Relaxed structures from a DFT study of W substituting for Si at the (103)[010] symmetric tilt grain boundary in C11b WSi2

They can include metastable forms and reference structures, such as a clean host or a free molecule. Learned potentials proposed many of the starting structures, and made any amorphous part.

A periodic cell (Si139W71), relaxed in r2SCAN with the first 15 atoms held:
210
Lattice="8.029 -6.1993 0 8.029 6.1993 0 0 0 28.3494" pbc="T T T"
Si 8.029 -5.702 0
W 6.423 -3.681 0
W 9.635 -3.681 0
Si 4.817 -1.635 0
Si 8.029 -1.635 0
Si 11.241 -1.635 0
Si 3.212 0.497 0
Si 6.423 0.497 0
Si 9.635 0.497 0
Si 12.846 0.497 0
W 4.817 2.518 0
W 8.029 2.518 0
W 11.241 2.518 0
Si 6.423 4.564 0
Si 9.635 4.564 0
Si 8.029 -4.114 2.026
Si 3.212 -2.032 2.023
Si 6.424 -2.032 2.023
Si 9.635 -2.032 2.023
Si 12.846 -2.032 2.023
W 1.605 0.024 2.037
W 4.817 0.024 2.038
W 8.029 0.023 2.037
W 11.24 0.024 2.038
W 14.452 0.024 2.038
Si 3.212 2.085 2.026
Si 6.423 2.085 2.025
Si 9.635 2.085 2.025
Si 12.847 2.085 2.026
Si 8.029 4.167 2.023
W 4.819 -2.465 4.045
W 8.029 -2.466 4.047
W 11.24 -2.465 4.045
Si 3.213 -0.41 4.042
Si 6.424 -0.409 4.042
Si 9.634 -0.41 4.043
Si 12.845 -0.41 4.042
W 6.423 3.734 4.045
W 9.635 3.734 4.045
Si 8.029 5.79 4.041
Si 6.423 -4.524 4.057
Si 9.635 -4.524 4.056
Si 4.818 1.674 4.056
Si 8.029 1.674 4.055
Si 11.241 1.674 4.056
W 8.029 -4.966 6.069
Si 6.423 -2.902 6.058
Si 9.635 -2.902 6.058
Si 1.608 -0.824 6.071
Si 4.821 -0.824 6.074
Si 8.029 -0.824 6.078
Si 11.237 -0.824 6.074
Si 14.451 -0.824 6.071
W 3.212 1.236 6.065
W 6.424 1.236 6.065
W 9.634 1.236 6.065
W 12.846 1.236 6.065
Si 4.816 3.296 6.055
Si 8.029 3.296 6.055
Si 11.242 3.296 6.055
Si 4.817 -3.319 8.102
Si 8.029 -3.322 8.1
Si 11.241 -3.319 8.102
W 3.219 -1.26 8.074
W 6.424 -1.26 8.088
W 9.634 -1.26 8.088
W 12.839 -1.26 8.073
Si 1.612 0.799 8.074
Si 4.822 0.799 8.076
Si 8.029 0.798 8.081
Si 11.236 0.798 8.076
Si 14.446 0.799 8.074
Si 6.419 2.874 8.095
Si 9.639 2.874 8.095
W 8.029 4.943 8.084
Si 8.029 -5.806 10.082
W 6.422 -3.753 10.107
W 9.636 -3.753 10.108
Si 4.83 -1.698 10.109
Si 8.029 -1.7 10.12
Si 11.227 -1.698 10.109
Si 3.23 0.378 10.091
Si 6.424 0.39 10.121
Si 9.634 0.39 10.12
Si 12.827 0.377 10.09
W 4.81 2.438 10.109
W 8.029 2.44 10.099
W 11.247 2.438 10.11
Si 6.415 4.484 10.076
Si 9.643 4.484 10.077
W 1.679 -0.122 12.046
W 14.379 -0.123 12.046
Si 3.261 -2.13 12.147
Si 12.796 -2.13 12.147
W 4.808 -0.023 12.139
W 8.03 0.002 12.119
W 11.251 -0.022 12.139
Si 3.172 2.037 12.149
Si 6.418 2.033 12.142
Si 9.64 2.033 12.142
Si 12.887 2.037 12.149
Si 8.029 4.075 12.129
Si 6.483 -2.119 12.178
Si 9.574 -2.12 12.178
W 8.026 -4.452 12.366
W 4.807 -2.484 14.195
W 11.25 -2.484 14.195
Si 3.211 -0.466 14.172
Si 12.846 -0.466 14.172
Si 6.414 -0.447 14.185
Si 9.644 -0.447 14.185
Si 4.816 1.663 14.181
Si 8.029 1.668 14.174
Si 11.242 1.664 14.182
W 6.432 3.735 14.162
W 9.625 3.734 14.163
Si 8.028 5.847 14.159
Si 6.421 -4.508 14.285
Si 9.636 -4.508 14.283
W 8.028 -2.43 14.255
Si 3.204 -2.039 16.211
Si 6.414 -2.034 16.239
Si 9.643 -2.034 16.239
Si 12.852 -2.039 16.211
W 1.612 0.021 16.24
W 4.821 0.016 16.238
W 8.028 0.024 16.237
W 11.236 0.016 16.238
W 14.446 0.021 16.24
Si 3.231 2.081 16.241
Si 6.425 2.074 16.206
Si 9.631 2.074 16.206
Si 12.825 2.081 16.241
Si 8.028 4.163 16.2
Si 8.029 -4.107 16.277
Si 8.029 -5.76 18.247
Si 3.212 0.437 18.243
Si 6.423 0.444 18.239
Si 9.634 0.444 18.239
Si 12.845 0.437 18.243
W 4.822 2.499 18.245
W 8.029 2.505 18.24
W 11.236 2.499 18.245
W 6.418 -3.7 18.26
W 9.639 -3.7 18.26
Si 4.812 -1.641 18.259
Si 8.028 -1.637 18.261
Si 11.244 -1.641 18.259
Si 6.423 4.556 18.253
Si 9.634 4.557 18.253
Si 4.813 -3.272 20.259
Si 8.028 -3.273 20.26
Si 11.244 -3.272 20.259
W 3.211 -1.213 20.27
W 6.422 -1.211 20.27
W 9.635 -1.211 20.27
W 12.846 -1.213 20.27
Si 1.607 0.846 20.278
Si 4.818 0.846 20.274
Si 8.028 0.848 20.272
Si 11.239 0.846 20.274
Si 14.45 0.846 20.278
Si 6.425 2.927 20.256
Si 9.632 2.927 20.255
W 8.029 4.988 20.267
W 8.028 -4.925 22.287
Si 6.422 -2.865 22.297
Si 9.635 -2.865 22.297
Si 1.605 -0.785 22.277
Si 4.817 -0.785 22.277
Si 8.029 -0.785 22.276
Si 11.24 -0.785 22.277
Si 14.452 -0.785 22.277
W 3.212 1.274 22.286
W 6.423 1.275 22.284
W 9.634 1.274 22.284
W 12.845 1.274 22.286
Si 4.818 3.335 22.297
Si 8.029 3.335 22.296
Si 11.239 3.335 22.297
Si 6.423 -4.497 24.295
Si 9.635 -4.497 24.295
W 4.817 -2.438 24.306
W 8.029 -2.438 24.306
W 11.241 -2.438 24.306
Si 3.212 -0.382 24.308
Si 6.423 -0.382 24.308
Si 9.634 -0.382 24.308
Si 12.846 -0.382 24.308
Si 4.818 1.702 24.295
Si 8.029 1.702 24.294
Si 11.24 1.702 24.295
W 6.423 3.762 24.306
W 9.634 3.762 24.306
Si 8.029 5.817 24.309
Si 8.029 -4.098 26.325
Si 3.212 -2.016 26.328
Si 6.423 -2.016 26.328
Si 9.635 -2.016 26.328
Si 12.846 -2.016 26.329
W 1.605 0.04 26.312
W 4.817 0.04 26.311
W 8.028 0.04 26.311
W 11.24 0.04 26.311
W 14.451 0.04 26.312
Si 3.212 2.101 26.325
Si 6.423 2.101 26.325
Si 9.635 2.101 26.325
Si 12.846 2.101 26.325
Si 8.029 4.183 26.329

A periodic cell (Si139W71), relaxed in r2SCAN with the first 15 atoms held:
210
Lattice="8.029 -6.1993 0 8.029 6.1993 0 0 0 28.3494" pbc="T T T"
Si 8.029 -5.702 0
W 6.423 -3.681 0
W 9.635 -3.681 0
Si 4.817 -1.635 0
Si 8.029 -1.635 0
Si 11.241 -1.635 0
Si 3.212 0.497 0
Si 6.423 0.497 0
Si 9.635 0.497 0
Si 12.846 0.497 0
W 4.817 2.518 0
W 8.029 2.518 0
W 11.241 2.518 0
Si 6.423 4.564 0
Si 9.635 4.564 0
Si 8.03 -4.107 2.025
Si 3.212 -2.024 2.022
Si 6.424 -2.024 2.022
Si 9.636 -2.024 2.022
Si 12.847 -2.024 2.022
W 1.607 0.031 2.039
W 4.818 0.031 2.04
W 8.03 0.031 2.039
W 11.242 0.031 2.039
W 14.453 0.031 2.04
Si 3.212 2.092 2.025
Si 6.424 2.092 2.025
Si 9.636 2.093 2.026
Si 12.847 2.092 2.026
Si 8.03 4.175 2.022
W 4.818 -2.452 4.046
W 8.03 -2.452 4.046
W 11.241 -2.452 4.046
Si 3.212 -0.397 4.042
Si 6.423 -0.396 4.042
Si 9.635 -0.396 4.042
Si 12.847 -0.396 4.042
W 6.424 3.747 4.046
W 9.635 3.747 4.047
Si 8.03 5.803 4.042
Si 6.424 -4.512 4.056
Si 9.636 -4.512 4.055
Si 4.818 1.688 4.056
Si 8.03 1.688 4.056
Si 11.242 1.688 4.057
W 8.03 -4.946 6.066
Si 6.423 -2.885 6.055
Si 9.635 -2.885 6.053
Si 1.606 -0.806 6.075
Si 4.817 -0.806 6.074
Si 8.028 -0.805 6.073
Si 11.242 -0.805 6.073
Si 14.454 -0.806 6.073
W 3.211 1.254 6.067
W 6.423 1.254 6.067
W 9.635 1.253 6.069
W 12.848 1.254 6.068
Si 4.818 3.315 6.055
Si 8.029 3.314 6.056
Si 11.24 3.314 6.056
Si 4.817 -3.298 8.1
Si 8.031 -3.299 8.094
Si 11.241 -3.3 8.094
W 3.21 -1.238 8.085
W 6.422 -1.238 8.081
W 9.634 -1.24 8.081
W 12.85 -1.237 8.08
Si 1.606 0.821 8.078
Si 4.814 0.821 8.075
Si 8.027 0.822 8.075
Si 11.242 0.821 8.076
Si 14.458 0.823 8.073
Si 6.424 2.901 8.099
Si 9.635 2.901 8.1
W 8.029 4.962 8.085
Si 8.028 -5.789 10.109
W 6.433 -3.727 10.107
W 9.636 -3.72 10.112
Si 4.816 -1.672 10.098
Si 8.024 -1.669 10.088
Si 11.247 -1.676 10.085
Si 3.21 0.408 10.108
Si 6.409 0.419 10.106
Si 9.633 0.404 10.094
Si 12.869 0.426 10.096
W 4.812 2.468 10.105
W 8.026 2.467 10.112
W 11.241 2.467 10.115
Si 6.423 4.526 10.099
Si 9.633 4.523 10.101
Si 8.028 -4.168 12.142
Si 3.212 -2.061 12.14
Si 6.425 -2.072 12.136
Si 9.624 -2.085 12.138
Si 12.853 -2.085 12.128
W 1.601 -0.007 12.102
W 4.817 -0.015 12.11
W 8.012 -0.013 12.087
W 11.269 -0.007 12.061
W 14.444 -0.01 12.117
Si 3.212 2.025 12.138
Si 6.418 2.038 12.141
Si 12.86 2.05 12.136
Si 8.022 4.133 12.143
Si 9.624 2.039 12.151
Si 6.418 -4.564 14.175
Si 9.632 -4.593 14.175
W 11.235 -2.553 14.175
W 4.825 -2.491 14.175
W 8.036 -2.511 14.175
Si 3.209 -0.458 14.175
Si 6.452 -0.461 14.175
Si 12.814 -0.485 14.175
W 9.75 -0.33 14.176
Si 4.831 1.617 14.175
Si 8.053 1.647 14.175
Si 11.232 1.729 14.174
W 6.409 3.7 14.175
W 9.626 3.746 14.175
Si 8.021 5.738 14.175
Si 8.028 -4.169 16.208
Si 3.212 -2.062 16.21
Si 6.425 -2.073 16.215
Si 9.624 -2.086 16.213
Si 12.852 -2.086 16.222
W 1.601 -0.007 16.248
W 4.817 -0.016 16.239
W 14.444 -0.01 16.232
Si 3.212 2.024 16.212
Si 6.417 2.038 16.209
Si 9.623 2.038 16.198
Si 12.859 2.049 16.214
Si 8.021 4.133 16.206
W 8.012 -0.014 16.263
W 11.269 -0.008 16.289
Si 8.027 -5.79 18.24
W 6.432 -3.727 18.243
W 9.635 -3.721 18.238
Si 3.21 0.407 18.242
Si 6.409 0.419 18.244
W 4.811 2.467 18.244
W 8.026 2.467 18.237
W 11.241 2.466 18.235
Si 9.632 4.523 18.248
Si 4.816 -1.672 18.251
Si 8.023 -1.67 18.262
Si 11.246 -1.677 18.265
Si 9.632 0.403 18.256
Si 12.868 0.425 18.254
Si 6.423 4.525 18.251
Si 4.816 -3.299 20.25
Si 9.634 2.901 20.25
Si 8.03 -3.299 20.256
Si 11.24 -3.301 20.256
W 3.21 -1.239 20.265
W 6.421 -1.238 20.269
W 9.633 -1.24 20.269
W 12.849 -1.237 20.269
Si 1.605 0.821 20.272
Si 4.814 0.82 20.275
Si 8.026 0.821 20.274
Si 11.241 0.821 20.274
Si 14.457 0.823 20.277
Si 6.424 2.9 20.251
W 8.028 4.962 20.265
W 8.029 -4.946 22.283
Si 6.422 -2.885 22.295
Si 9.634 -2.886 22.297
Si 1.605 -0.806 22.274
Si 4.816 -0.806 22.275
Si 8.027 -0.805 22.277
Si 11.241 -0.805 22.276
Si 14.453 -0.806 22.276
W 3.21 1.254 22.283
W 6.421 1.254 22.282
W 9.634 1.253 22.281
W 12.847 1.254 22.282
Si 4.817 3.315 22.295
Si 8.028 3.314 22.294
Si 11.239 3.314 22.294
Si 6.423 -4.512 24.293
Si 9.634 -4.512 24.294
W 4.816 -2.452 24.304
W 8.028 -2.452 24.304
W 11.24 -2.452 24.304
Si 3.211 -0.396 24.307
Si 6.422 -0.396 24.308
Si 9.634 -0.396 24.307
Si 12.846 -0.396 24.307
Si 4.817 1.688 24.294
Si 8.028 1.688 24.293
Si 11.24 1.688 24.293
W 6.423 3.747 24.304
W 9.634 3.747 24.303
Si 8.029 5.803 24.308
Si 8.028 -4.107 26.324
Si 3.211 -2.024 26.327
Si 6.423 -2.024 26.327
Si 9.634 -2.024 26.328
Si 12.846 -2.024 26.327
W 1.604 0.031 26.31
W 4.816 0.031 26.311
W 8.027 0.031 26.31
W 11.239 0.031 26.31
W 14.45 0.031 26.31
Si 3.211 2.092 26.324
Si 6.423 2.092 26.324
Si 9.634 2.093 26.324
Si 12.846 2.093 26.324
Si 8.028 4.175 26.327

A periodic cell (Si139W71), relaxed in r2SCAN with the first 15 atoms held:
210
Lattice="8.029 -6.1993 0 8.029 6.1993 0 0 0 28.3494" pbc="T T T"
Si 8.029 -5.702 0
W 6.423 -3.681 0
W 9.635 -3.681 0
Si 4.817 -1.635 0
Si 8.029 -1.635 0
Si 11.241 -1.635 0
Si 3.212 0.497 0
Si 6.423 0.497 0
Si 9.635 0.497 0
Si 12.846 0.497 0
W 4.817 2.518 0
W 8.029 2.518 0
W 11.241 2.518 0
Si 6.423 4.564 0
Si 9.635 4.564 0
Si 8.029 -4.107 2.025
Si 3.212 -2.024 2.021
Si 6.424 -2.024 2.022
Si 9.635 -2.025 2.022
Si 12.847 -2.024 2.022
W 1.606 0.031 2.036
W 4.818 0.032 2.037
W 8.03 0.031 2.037
W 11.241 0.031 2.037
W 14.452 0.031 2.037
Si 3.212 2.093 2.025
Si 6.423 2.093 2.024
Si 9.635 2.093 2.025
Si 12.847 2.093 2.025
Si 8.029 4.175 2.021
W 4.818 -2.452 4.042
W 8.029 -2.452 4.044
W 11.241 -2.452 4.044
Si 3.212 -0.396 4.04
Si 6.424 -0.397 4.041
Si 9.635 -0.396 4.042
Si 12.846 -0.397 4.041
W 6.423 3.747 4.043
W 9.635 3.748 4.043
Si 8.029 5.803 4.04
Si 6.423 -4.512 4.054
Si 9.635 -4.512 4.054
Si 4.818 1.688 4.054
Si 8.03 1.688 4.054
Si 11.241 1.688 4.055
W 8.028 -4.945 6.062
Si 6.423 -2.884 6.053
Si 9.635 -2.884 6.054
Si 1.606 -0.804 6.069
Si 4.819 -0.806 6.071
Si 8.03 -0.805 6.074
Si 11.24 -0.805 6.074
Si 14.451 -0.806 6.071
W 3.212 1.255 6.062
W 6.424 1.254 6.064
W 9.635 1.255 6.064
W 12.845 1.254 6.064
Si 4.818 3.315 6.053
Si 8.028 3.314 6.052
Si 11.241 3.314 6.052
Si 4.817 -3.299 8.094
Si 8.029 -3.296 8.091
Si 11.241 -3.296 8.091
W 3.214 -1.239 8.075
W 6.426 -1.239 8.08
W 9.634 -1.234 8.083
W 12.844 -1.238 8.08
Si 1.606 0.821 8.07
Si 4.819 0.821 8.072
Si 8.029 0.823 8.078
Si 11.239 0.823 8.078
Si 14.45 0.821 8.072
Si 6.423 2.901 8.093
Si 9.635 2.898 8.094
W 8.027 4.96 8.075
Si 8.017 -5.789 10.088
W 6.425 -3.729 10.107
W 9.634 -3.727 10.087
Si 4.819 -1.672 10.092
Si 8.03 -1.667 10.1
Si 11.238 -1.667 10.1
Si 3.222 0.41 10.088
Si 6.431 0.412 10.109
Si 9.634 0.416 10.115
Si 12.838 0.413 10.109
W 4.815 2.471 10.107
W 8.028 2.469 10.108
W 11.241 2.469 10.107
Si 6.421 4.527 10.092
Si 9.634 4.514 10.077
Si 8.02 -4.15 12.111
Si 3.214 -2.075 12.142
Si 6.424 -2.068 12.136
Si 9.634 -2.076 12.143
Si 12.845 -2.067 12.136
W 1.605 -0.017 12.067
W 4.832 -0.019 12.084
W 8.034 -0.006 12.124
W 11.235 -0.006 12.124
W 14.437 -0.019 12.084
Si 3.22 2.05 12.109
Si 6.418 2.043 12.147
Si 9.634 2.048 12.144
Si 12.85 2.043 12.147
Si 8.026 4.124 12.142
W 9.637 -4.753 14.176
Si 6.509 -4.566 14.175
W 4.812 -2.477 14.175
W 8.024 -2.46 14.175
W 11.245 -2.459 14.175
Si 6.425 -0.463 14.175
Si 12.845 -0.463 14.175
Si 3.305 -0.442 14.175
Si 9.635 -0.448 14.175
Si 4.729 1.632 14.175
Si 8.03 1.658 14.175
Si 11.239 1.659 14.175
W 6.428 3.723 14.175
W 9.634 3.692 14.175
Si 7.936 5.758 14.174
Si 8.02 -4.15 16.24
Si 3.214 -2.076 16.208
Si 6.424 -2.068 16.214
Si 9.634 -2.076 16.207
Si 12.846 -2.067 16.214
W 8.034 -0.006 16.226
W 11.236 -0.006 16.226
Si 3.22 2.05 16.241
Si 6.419 2.043 16.203
Si 9.634 2.048 16.205
Si 12.85 2.043 16.203
Si 8.026 4.124 16.208
W 1.606 -0.017 16.283
W 4.832 -0.019 16.266
W 14.438 -0.019 16.265
W 6.425 -3.729 18.243
Si 8.03 -1.667 18.25
Si 11.239 -1.667 18.25
Si 6.431 0.412 18.241
Si 9.634 0.415 18.234
Si 12.839 0.412 18.241
W 4.815 2.471 18.243
W 8.028 2.469 18.242
W 11.241 2.469 18.242
Si 8.017 -5.789 18.262
W 9.635 -3.727 18.263
Si 4.818 -1.672 18.258
Si 3.222 0.41 18.262
Si 6.421 4.527 18.257
Si 9.634 4.514 18.273
Si 4.817 -3.299 20.256
Si 8.028 -3.296 20.259
Si 11.241 -3.296 20.258
W 3.214 -1.239 20.275
W 6.426 -1.239 20.27
W 9.635 -1.234 20.267
W 12.844 -1.238 20.27
Si 1.606 0.821 20.279
Si 4.819 0.821 20.278
Si 8.029 0.823 20.272
Si 11.239 0.823 20.272
Si 14.45 0.821 20.278
Si 6.423 2.9 20.256
Si 9.635 2.898 20.255
W 8.027 4.96 20.275
W 8.028 -4.945 22.288
Si 6.423 -2.884 22.296
Si 9.634 -2.884 22.296
Si 1.606 -0.804 22.281
Si 4.818 -0.806 22.279
Si 8.029 -0.805 22.276
Si 11.239 -0.805 22.275
Si 14.451 -0.806 22.279
W 3.212 1.255 22.288
W 6.424 1.254 22.285
W 9.634 1.255 22.285
W 12.845 1.254 22.285
Si 4.817 3.315 22.296
Si 8.028 3.315 22.297
Si 11.241 3.315 22.297
Si 6.423 -4.511 24.295
Si 9.635 -4.511 24.295
W 4.817 -2.452 24.307
W 8.029 -2.452 24.306
W 11.24 -2.452 24.306
Si 3.212 -0.396 24.31
Si 6.424 -0.397 24.309
Si 9.634 -0.396 24.308
Si 12.845 -0.396 24.309
Si 4.818 1.688 24.295
Si 8.029 1.688 24.295
Si 11.24 1.688 24.295
W 6.423 3.747 24.307
W 9.634 3.748 24.306
Si 8.028 5.803 24.31
Si 8.029 -4.106 26.325
Si 3.212 -2.024 26.328
Si 6.423 -2.024 26.328
Si 9.635 -2.024 26.328
Si 12.846 -2.024 26.328
W 1.604 0.032 26.313
W 4.816 0.032 26.313
W 8.028 0.032 26.312
W 11.239 0.032 26.312
W 14.451 0.032 26.312
Si 3.211 2.093 26.325
Si 6.423 2.093 26.325
Si 9.635 2.093 26.325
Si 12.846 2.093 26.325
Si 8.029 4.175 26.328

A periodic cell (Si139W71), relaxed in r2SCAN with the first 15 atoms held:
210
Lattice="8.029 -6.1993 0 8.029 6.1993 0 0 0 28.3494" pbc="T T T"
Si 8.029 -5.702 0
W 6.423 -3.681 0
W 9.635 -3.681 0
Si 4.817 -1.635 0
Si 8.029 -1.635 0
Si 11.241 -1.635 0
Si 3.212 0.497 0
Si 6.423 0.497 0
Si 9.635 0.497 0
Si 12.846 0.497 0
W 4.817 2.518 0
W 8.029 2.518 0
W 11.241 2.518 0
Si 6.423 4.564 0
Si 9.635 4.564 0
Si 8.029 -4.106 2.024
Si 3.211 -2.024 2.022
Si 6.423 -2.023 2.022
Si 9.635 -2.023 2.022
Si 12.847 -2.023 2.022
W 1.605 0.031 2.041
W 4.817 0.031 2.04
W 8.029 0.032 2.041
W 11.24 0.032 2.041
W 14.452 0.031 2.04
Si 3.212 2.093 2.025
Si 6.424 2.093 2.025
Si 9.635 2.093 2.026
Si 12.846 2.093 2.025
Si 8.029 4.176 2.022
W 4.817 -2.452 4.048
W 8.029 -2.452 4.046
W 11.241 -2.452 4.046
Si 3.211 -0.396 4.042
Si 6.422 -0.395 4.041
Si 9.635 -0.395 4.042
Si 12.847 -0.395 4.042
W 6.424 3.747 4.048
W 9.635 3.748 4.049
Si 8.03 5.804 4.042
Si 6.424 -4.511 4.055
Si 9.635 -4.511 4.053
Si 4.817 1.688 4.055
Si 8.029 1.688 4.057
Si 11.241 1.688 4.057
W 8.03 -4.946 6.07
Si 6.423 -2.885 6.053
Si 9.635 -2.885 6.051
Si 1.606 -0.806 6.074
Si 4.816 -0.806 6.072
Si 8.029 -0.803 6.07
Si 11.241 -0.803 6.07
Si 14.454 -0.806 6.072
W 3.21 1.253 6.07
W 6.422 1.253 6.069
W 9.635 1.256 6.072
W 12.847 1.253 6.069
Si 4.818 3.314 6.053
Si 8.029 3.315 6.057
Si 11.241 3.315 6.056
Si 4.818 -3.3 8.098
Si 8.025 -3.297 8.088
Si 11.244 -3.297 8.088
W 3.212 -1.24 8.09
W 6.421 -1.236 8.083
W 9.634 -1.233 8.073
W 12.849 -1.236 8.083
Si 1.606 0.814 8.075
Si 4.815 0.821 8.076
Si 8.023 0.826 8.075
Si 11.246 0.826 8.075
Si 14.455 0.821 8.076
Si 6.423 2.9 8.098
Si 9.635 2.9 8.099
W 8.028 4.959 8.089
Si 8.024 -5.797 10.117
W 6.418 -3.732 10.107
W 9.635 -3.712 10.132
Si 4.814 -1.67 10.099
Si 8 -1.663 10.067
Si 11.27 -1.663 10.067
Si 3.216 0.402 10.117
Si 6.415 0.417 10.106
Si 9.634 0.4 10.11
Si 12.854 0.417 10.106
W 4.822 2.467 10.107
W 8.028 2.463 10.123
W 11.242 2.463 10.123
Si 6.427 4.529 10.099
Si 9.634 4.525 10.103
Si 3.211 -2.071 12.148
Si 6.437 -2.084 12.144
Si 12.832 -2.084 12.144
W 9.637 -1.979 12.141
W 1.606 -0.03 12.117
W 4.829 -0.014 12.118
W 8.007 0.034 12.131
W 11.263 0.035 12.131
W 14.44 -0.014 12.117
Si 6.398 2.067 12.147
Si 9.635 2.084 12.144
Si 12.872 2.067 12.147
Si 8.029 4.128 12.148
Si 8.024 -4.174 12.156
Si 3.216 2.024 12.156
Si 6.427 -4.564 14.188
Si 9.635 -4.574 14.177
W 4.826 -2.494 14.181
W 8.019 -2.517 14.209
W 11.251 -2.517 14.21
Si 3.216 -0.471 14.186
Si 6.389 -0.466 14.198
Si 9.635 -0.464 14.248
Si 12.881 -0.466 14.198
Si 4.814 1.635 14.188
Si 8.023 1.666 14.182
Si 11.247 1.666 14.182
W 6.415 3.706 14.181
W 9.635 3.709 14.182
Si 8.025 5.728 14.186
Si 8.034 -4.174 16.225
Si 3.213 -2.072 16.218
Si 6.413 -2.074 16.232
Si 12.857 -2.073 16.232
W 1.606 -0.019 16.244
W 4.819 -0.017 16.245
W 8.034 -0.021 16.227
W 11.237 -0.021 16.227
W 14.452 -0.018 16.246
Si 3.206 2.025 16.225
Si 6.423 2.034 16.213
Si 9.635 2.048 16.216
Si 12.846 2.034 16.213
Si 8.028 4.127 16.219
Si 9.635 -2.082 16.256
Si 8.031 -5.793 18.247
W 6.425 -3.732 18.241
Si 3.21 0.407 18.247
Si 6.418 0.409 18.244
Si 9.635 0.408 18.238
Si 12.852 0.409 18.244
W 4.817 2.468 18.241
W 8.029 2.461 18.236
W 11.242 2.461 18.236
W 9.635 -3.736 18.252
Si 4.815 -1.676 18.258
Si 8.027 -1.674 18.261
Si 11.242 -1.674 18.261
Si 6.426 4.524 18.258
Si 9.635 4.524 18.254
Si 4.818 -3.301 20.254
Si 8.029 -3.301 20.257
Si 11.241 -3.301 20.257
W 3.212 -1.241 20.267
W 6.424 -1.239 20.266
W 9.635 -1.239 20.264
W 12.846 -1.24 20.266
Si 1.606 0.817 20.277
Si 4.817 0.818 20.275
Si 8.029 0.819 20.272
Si 11.241 0.819 20.272
Si 14.453 0.818 20.275
Si 6.423 2.898 20.254
Si 9.635 2.897 20.251
W 8.03 4.958 20.266
W 8.029 -4.947 22.283
Si 6.423 -2.886 22.295
Si 9.635 -2.886 22.295
Si 1.606 -0.807 22.276
Si 4.817 -0.807 22.276
Si 8.029 -0.806 22.276
Si 11.241 -0.806 22.276
Si 14.453 -0.807 22.276
W 3.212 1.253 22.283
W 6.423 1.253 22.282
W 9.635 1.252 22.28
W 12.846 1.253 22.282
Si 4.818 3.314 22.295
Si 8.029 3.313 22.294
Si 11.241 3.313 22.294
Si 6.423 -4.512 24.294
Si 9.635 -4.512 24.294
W 4.818 -2.453 24.303
W 8.029 -2.453 24.303
W 11.24 -2.453 24.303
Si 3.212 -0.397 24.307
Si 6.424 -0.397 24.307
Si 9.635 -0.396 24.307
Si 12.846 -0.397 24.307
Si 4.818 1.687 24.294
Si 8.029 1.687 24.293
Si 11.241 1.687 24.293
W 6.423 3.746 24.303
W 9.635 3.746 24.303
Si 8.029 5.802 24.307
Si 8.029 -4.107 26.324
Si 3.212 -2.024 26.327
Si 6.424 -2.024 26.327
Si 9.635 -2.024 26.327
Si 12.847 -2.024 26.327
W 1.606 0.03 26.31
W 4.817 0.031 26.309
W 8.029 0.031 26.309
W 11.24 0.031 26.309
W 14.452 0.031 26.31
Si 3.212 2.092 26.324
Si 6.423 2.092 26.324
Si 9.635 2.092 26.324
Si 12.847 2.092 26.323
Si 8.029 4.175 26.327
